Relaxed point defects in Ca2ZrO4 (Pbam)

Each is one defect in a periodic cell, named by the atoms that it adds and removes. Nearby atoms may have rearranged, and its site needn't be the most stable one. Unless it was free, the lattice is the bulk crystal's, which may come from another functional.

La in place of one Ca atom (Ca63LaO128Zr32, charge +1), loosely relaxed in r2SCAN:
224
Lattice="11.4326 -9.8537 0 11.4326 9.8537 0 0 -9.8537 13.1549" pbc="T T T"
La 11.795 -6.683 0.001
O 15.609 -5.351 0
O 9.87 -5.313 0
O 7.247 -4.491 0
O 12.981 -4.501 0
Ca 5.328 -3.145 -0.001
Ca 11.031 -3.097 0
Ca 16.774 -3.147 0
Ca 2.477 -1.774 0
Ca 8.181 -1.766 0
Ca 13.909 -1.768 0
Ca 19.618 -1.794 0
O 4.398 -0.423 0
O 10.128 -0.446 0
O 15.831 -0.438 0
O 21.538 -0.435 0
O 7.023 0.431 0
O 12.741 0.429 0
O 18.446 0.41 0
O 1.266 0.495 0
Ca 3.287 1.74 0
Ca 20.309 1.72 0
Ca 8.955 1.772 0
Ca 14.669 1.771 0
Ca 6.106 3.156 0
Ca 11.814 3.153 0
Ca 17.515 3.162 0
O 9.885 4.496 0
O 15.599 4.501 0
O 7.267 5.362 0
O 12.979 5.362 0
Ca 11.047 6.683 0
O 7.782 -6.844 1.635
O 3.644 -3.003 1.641
O 9.356 -3.003 1.648
O 15.088 -3.005 1.647
O 6.506 -1.917 1.644
O 12.23 -1.916 1.645
O 17.938 -1.923 1.648
Zr 11.434 0.003 1.648
Zr 17.136 -0.008 1.646
O 4.921 1.916 1.645
O 10.638 1.915 1.642
O 16.355 1.914 1.643
O 7.78 3.01 1.643
O 13.498 3.012 1.643
Zr 8.576 4.925 1.646
Zr 14.289 4.928 1.643
O 9.373 6.842 1.646
O 12.224 7.937 1.636
Zr 11.408 -9.894 1.661
O 10.618 -7.942 1.654
O 13.509 -6.845 1.657
Zr 8.538 -4.907 1.657
Zr 14.335 -4.906 1.667
Zr 5.723 -0.003 1.651
O 10.114 -10.288 3.292
O 12.729 -9.418 3.278
Ca 8.943 -8.077 3.298
Ca 14.676 -8.093 3.299
Ca 6.092 -6.705 3.288
Ca 11.816 -6.705 3.347
Ca 17.534 -6.706 3.292
O 4.168 -5.355 3.287
O 9.882 -5.364 3.275
O 15.61 -5.352 3.29
O 7.258 -4.496 3.29
O 12.989 -4.506 3.285
O 18.699 -4.496 3.291
Ca 11.052 -3.157 3.284
Ca 5.331 -3.146 3.287
Ca 16.775 -3.148 3.3
Ca 2.476 -1.775 3.29
Ca 8.191 -1.766 3.292
Ca 13.909 -1.771 3.294
Ca 19.624 -1.78 3.29
O 4.402 -0.429 3.288
O 10.123 -0.432 3.291
O 15.838 -0.436 3.293
O 7.024 0.435 3.287
O 12.742 0.429 3.291
O 18.454 0.43 3.285
Ca 8.956 1.775 3.287
Ca 14.67 1.773 3.287
Ca 11.814 3.15 3.286
O 9.884 4.494 3.292
O 12.981 5.36 3.289
Ca 11.049 6.69 3.294
O 12.225 -11.769 4.93
Zr 11.432 -9.857 4.945
O 4.924 -7.938 4.931
O 10.637 -7.938 4.937
O 16.354 -7.938 4.933
O 7.781 -6.844 4.93
O 13.502 -6.846 4.939
Zr 2.86 -4.927 4.929
Zr 8.578 -4.93 4.941
Zr 20.006 -4.927 4.937
O 3.649 -3.009 4.93
O 9.368 -3.014 4.927
O 15.083 -3.012 4.935
O 20.802 -3.013 4.934
O 6.509 -1.915 4.931
O 12.226 -1.92 4.931
O 17.943 -1.917 4.935
Zr 5.716 -0.001 4.936
Zr 11.431 -0.003 4.932
Zr 17.15 0 4.937
O 10.639 1.913 4.932
O 7.781 3.01 4.934
O 13.499 3.011 4.93
Zr 14.293 -4.924 4.951
Ca 11.05 -13.005 6.58
Ca 8.193 -11.633 6.578
Ca 13.91 -11.63 6.576
O 10.121 -10.288 6.577
O 15.838 -10.286 6.577
O 7.027 -9.423 6.579
O 12.743 -9.424 6.575
Ca 8.954 -8.08 6.581
Ca 14.674 -8.081 6.582
Ca 6.098 -6.703 6.576
Ca 11.816 -6.707 6.593
Ca 17.531 -6.703 6.58
O 4.17 -5.358 6.576
O 9.889 -5.361 6.574
O 15.603 -5.358 6.58
O 21.322 -5.361 6.581
O 1.546 -4.497 6.577
O 7.266 -4.496 6.573
O 12.98 -4.497 6.578
O 18.699 -4.496 6.582
Ca 5.335 -3.152 6.573
Ca 11.05 -3.151 6.575
Ca 16.768 -3.152 6.583
Ca 8.193 -1.779 6.577
Ca 13.91 -1.776 6.579
O 10.121 -0.434 6.579
O 15.838 -0.432 6.579
O 7.026 0.431 6.576
O 12.743 0.431 6.58
Ca 8.954 1.774 6.575
Ca 14.675 1.773 6.572
Ca 11.816 3.147 6.563
O 9.368 -12.868 8.228
O 6.509 -11.769 8.224
O 12.226 -11.773 8.224
Zr 5.716 -9.854 8.219
Zr 11.431 -9.857 8.223
Zr 17.15 -9.854 8.217
O 4.922 -7.938 8.222
O 10.639 -7.94 8.224
O 16.356 -7.938 8.224
O 2.069 -6.846 8.216
O 7.781 -6.844 8.221
O 13.499 -6.843 8.225
O 19.214 -6.844 8.225
Zr 2.86 -4.924 8.203
Zr 8.574 -4.928 8.219
Zr 14.293 -4.927 8.226
Zr 20.011 -4.93 8.212
O 3.65 -3.012 8.22
O 9.369 -3.013 8.221
O 15.081 -3.009 8.226
O 6.51 -1.918 8.22
O 12.225 -1.915 8.225
Zr 11.431 -0.003 8.21
O 10.637 1.916 8.218
Ca 11.816 -16.559 9.808
O 9.883 -15.217 9.88
O 12.989 -14.36 9.87
Ca 11.052 -13.01 9.871
Ca 8.191 -11.62 9.864
Ca 13.909 -11.625 9.861
O 4.402 -10.283 9.867
O 10.123 -10.286 9.865
O 15.838 -10.289 9.863
O 7.025 -9.419 9.867
O 12.743 -9.425 9.863
O 18.454 -9.423 9.869
Ca 3.244 -8.093 9.855
Ca 8.957 -8.079 9.867
Ca 14.67 -8.08 9.868
Ca 20.375 -8.078 9.857
Ca 6.102 -6.706 9.864
Ca 11.814 -6.704 9.87
Ca 17.525 -6.705 9.867
O 4.177 -5.353 9.865
O 9.885 -5.36 9.863
O 15.601 -5.355 9.869
O 7.267 -4.496 9.864
O 12.981 -4.493 9.866
O 18.691 -4.496 9.864
Ca 11.049 -3.163 9.86
Ca 5.342 -3.148 9.855
Ca 16.764 -3.146 9.867
Ca 8.192 -1.779 9.866
Ca 13.909 -1.775 9.865
O 10.115 -0.434 9.864
O 12.729 0.436 9.877
Zr 8.539 -14.76 11.497
Zr 14.335 -14.76 11.488
O 9.356 -12.857 11.508
O 15.088 -12.858 11.508
O 6.506 -11.77 11.51
O 12.23 -11.77 11.51
O 17.938 -11.777 11.507
Zr 5.723 -9.857 11.503
Zr 11.434 -9.85 11.507
Zr 17.136 -9.861 11.509
O 4.921 -7.938 11.51
O 10.638 -7.939 11.513
O 16.355 -7.94 11.512
O 22.05 -7.942 11.501
O 2.076 -6.845 11.497
O 7.78 -6.843 11.511
O 13.498 -6.842 11.511
O 19.215 -6.843 11.519
Zr 8.576 -4.929 11.509
Zr 14.289 -4.926 11.512
O 9.373 -3.012 11.509
O 15.076 -3.002 11.514
O 12.224 -1.917 11.518
Zr 11.409 -0.04 11.494

La in place of one Ca atom (Ca23LaO48Zr12, atomic moments summing to 0.7 μB), loosely relaxed in HSE06:
84
Lattice="5.7163 -9.8537 0 5.7163 9.8537 0 5.7163 0 9.8662" pbc="T T T"
O 4.16 -5.318 0.005
O 7.267 5.366 0.008
O 3.639 -3.002 1.642
O 9.356 -3.003 1.646
O 6.508 -1.912 1.643
Zr 5.719 -0.009 1.648
O 4.932 1.903 1.637
O 10.631 1.908 1.648
O 7.79 3.014 1.63
O 6.505 7.943 1.635
O 7.814 -6.858 1.651
Zr 8.587 -4.909 1.664
Zr 11.416 -0.034 1.653
Zr 8.554 4.945 1.653
Ca 6.108 -6.668 3.348
Ca 5.345 -3.173 3.277
Ca 11.053 -3.176 3.298
Ca 8.192 -1.786 3.297
O 4.411 -0.424 3.286
O 10.123 -0.424 3.286
O 7.023 0.428 3.282
O 12.731 0.422 3.277
Ca 3.246 1.768 3.298
Ca 8.955 1.789 3.289
Ca 6.096 3.154 3.268
O 9.879 4.489 3.266
O 7.272 5.363 3.276
Ca 8.198 8.076 3.288
O 9.939 -5.362 3.378
O 7.236 -4.484 3.412
O 7.793 -6.852 4.95
Zr 8.591 -4.929 4.906
O 9.375 -3.008 4.947
O 6.51 -1.901 4.937
O 12.224 -1.909 4.927
Zr 5.72 -0.001 4.926
Zr 11.437 -0.002 4.932
O 4.931 1.907 4.931
O 10.648 1.911 4.931
O 7.789 3.01 4.915
Zr 8.583 4.93 4.931
O 9.372 6.841 4.918
Ca 6.104 3.164 6.512
O 9.902 4.502 6.533
O 7.279 5.35 6.53
Ca 8.953 -8.066 6.574
O 9.896 -5.361 6.632
O 7.262 -4.497 6.613
Ca 11.06 -3.174 6.582
Ca 8.204 -1.777 6.573
Ca 13.91 -1.784 6.563
O 4.41 -0.427 6.575
O 10.127 -0.42 6.571
O 7.012 0.429 6.583
O 12.74 0.426 6.574
Ca 8.962 1.768 6.562
Ca 11.818 3.155 6.589
Ca 11.065 6.692 6.555
O 10.627 -7.947 8.218
Zr 8.552 -4.909 8.195
O 9.359 -3.001 8.223
O 6.509 -1.907 8.227
O 12.224 -1.909 8.207
Zr 5.701 -0.031 8.209
Zr 11.436 -0.008 8.208
O 10.649 1.902 8.214
O 7.799 3.003 8.195
O 13.504 3.011 8.236
Zr 8.622 4.942 8.22
O 9.38 6.853 8.201
O 12.946 -4.492 9.732
O 9.929 4.493 9.773
La 11.812 -6.671 9.859
Ca 11.039 -3.114 9.863
Ca 8.191 -1.78 9.864
Ca 13.902 -1.797 9.856
O 10.123 -0.431 9.861
O 15.83 -0.431 9.864
O 12.732 0.402 9.862
O 6.989 0.484 9.865
Ca 9.014 1.745 9.857
Ca 14.596 1.725 9.864
Ca 11.809 3.181 9.864
Ca 11.051 6.676 9.865

La in place of one Ca atom (Ca23LaO48Zr12, charge -1), loosely relaxed in HSE06:
84
Lattice="5.7163 -9.8537 0 5.7163 9.8537 0 5.7163 0 9.8662" pbc="T T T"
O 7.249 -4.463 0.007
O 3.632 -2.996 1.648
O 9.367 -3.001 1.648
O 6.503 -1.902 1.645
Zr 5.709 0.001 1.648
O 4.936 1.915 1.64
O 10.591 1.881 1.642
O 7.778 3.022 1.635
Zr 8.567 4.945 1.649
O 6.499 7.947 1.638
O 7.83 -6.845 1.654
Zr 8.597 -4.906 1.661
Zr 11.409 -0.027 1.653
Ca 6.084 -6.653 3.305
O 9.898 -5.347 3.286
O 7.267 -4.471 3.302
Ca 5.338 -3.189 3.272
Ca 11.053 -3.162 3.303
Ca 8.183 -1.782 3.293
O 4.403 -0.413 3.284
O 10.116 -0.433 3.295
O 7.016 0.431 3.286
O 12.726 0.431 3.277
Ca 3.238 1.781 3.292
Ca 8.944 1.795 3.298
Ca 6.092 3.175 3.285
O 9.887 4.478 3.335
O 7.246 5.376 3.298
Ca 8.194 8.075 3.289
O 7.774 -6.836 4.927
Zr 8.566 -4.917 4.936
O 9.365 -3.003 4.934
O 6.503 -1.901 4.929
O 12.219 -1.899 4.931
Zr 5.713 0.005 4.933
Zr 11.429 0.005 4.928
O 4.92 1.909 4.929
O 10.637 1.91 4.932
O 7.775 3.017 4.931
Zr 8.57 4.935 4.925
O 9.366 6.85 4.926
O 9.883 -5.375 6.518
Ca 8.944 -8.058 6.562
O 7.248 -4.479 6.562
Ca 11.054 -3.19 6.588
Ca 8.194 -1.778 6.572
Ca 13.898 -1.783 6.566
O 4.4 -0.433 6.565
O 10.119 -0.413 6.576
O 7.011 0.43 6.582
O 12.732 0.431 6.575
Ca 8.954 1.781 6.569
Ca 6.084 3.206 6.555
Ca 11.808 3.175 6.577
O 9.9 4.506 6.578
O 7.264 5.386 6.551
Ca 11.052 6.69 6.559
O 10.592 -7.972 8.216
Zr 8.572 -4.911 8.215
O 9.347 -2.996 8.212
O 6.498 -1.906 8.222
O 12.22 -1.902 8.215
Zr 5.693 -0.027 8.206
Zr 11.425 0.001 8.212
O 10.653 1.914 8.221
O 7.831 3.007 8.206
O 13.496 3.022 8.225
Zr 8.588 4.949 8.196
O 9.364 6.852 8.213
La 11.773 -6.613 9.862
O 9.884 -5.329 9.864
Ca 11.038 -3.134 9.862
Ca 8.185 -1.794 9.863
Ca 13.895 -1.791 9.863
O 10.11 -0.425 9.863
O 15.827 -0.446 9.863
O 12.727 0.403 9.863
O 6.976 0.483 9.863
Ca 14.596 1.724 9.863
Ca 8.992 1.764 9.863
Ca 11.809 3.206 9.863
O 9.892 4.511 9.864
O 12.948 5.379 9.86
Ca 11.047 6.685 9.862
